Relaxed surfaces of CdCaO2 (Fd-3m)

Miller indices refer to the conventional cell with roughly a = 9.5 Å. A slab's termination, or an adsorbate's site, needn't be the most stable one. Unless it was free, the lattice is the bulk crystal's, which may come from another functional.

A (100) slab (12 Ca, 12 Cd and 24 O atoms), relaxed in r2SCAN:
48
Lattice="6.7078 0 0 0 6.7078 0 0 0 26.8934" pbc="T T F"
Ca 3.366 0 7.494
Ca 6.696 0 7.494
O 1.677 1.675 7.528
O 5.031 1.698 7.516
O 1.677 5.032 7.528
O 5.031 5.009 7.516
Cd 0 3.354 7.569
Cd 3.354 3.354 7.569
O 0.011 0 9.832
O 3.343 0 9.832
Ca 1.677 1.675 9.879
Cd 5.031 1.676 9.88
O 0.015 3.354 9.924
O 3.339 3.354 9.924
Ca 1.677 5.033 9.879
Cd 5.031 5.032 9.88
Cd 0.001 0 12.254
Cd 3.352 0 12.254
O 1.677 1.679 12.251
O 5.031 1.68 12.265
Ca 0.003 3.354 12.26
Ca 3.351 3.354 12.26
O 1.677 5.029 12.251
O 5.031 5.027 12.265
O 3.356 0 14.642
O 6.706 0 14.642
Cd 1.677 1.675 14.639
Ca 5.031 1.674 14.633
O 3.357 3.354 14.628
O 6.704 3.354 14.628
Cd 1.677 5.032 14.639
Ca 5.031 5.034 14.633
Ca 0.002 0 17.015
Ca 3.351 0 17.015
O 5.031 1.662 16.969
Cd 0.001 3.354 17.013
Cd 3.353 3.354 17.013
O 5.031 5.046 16.969
O 1.677 1.666 17.061
O 1.677 5.041 17.061
Cd 5.031 1.677 19.324
Cd 5.031 5.031 19.324
O 0.001 0 19.365
O 3.352 0 19.365
Ca 1.677 1.689 19.399
O 3.375 3.354 19.378
O 6.686 3.354 19.378
Ca 1.677 5.019 19.399
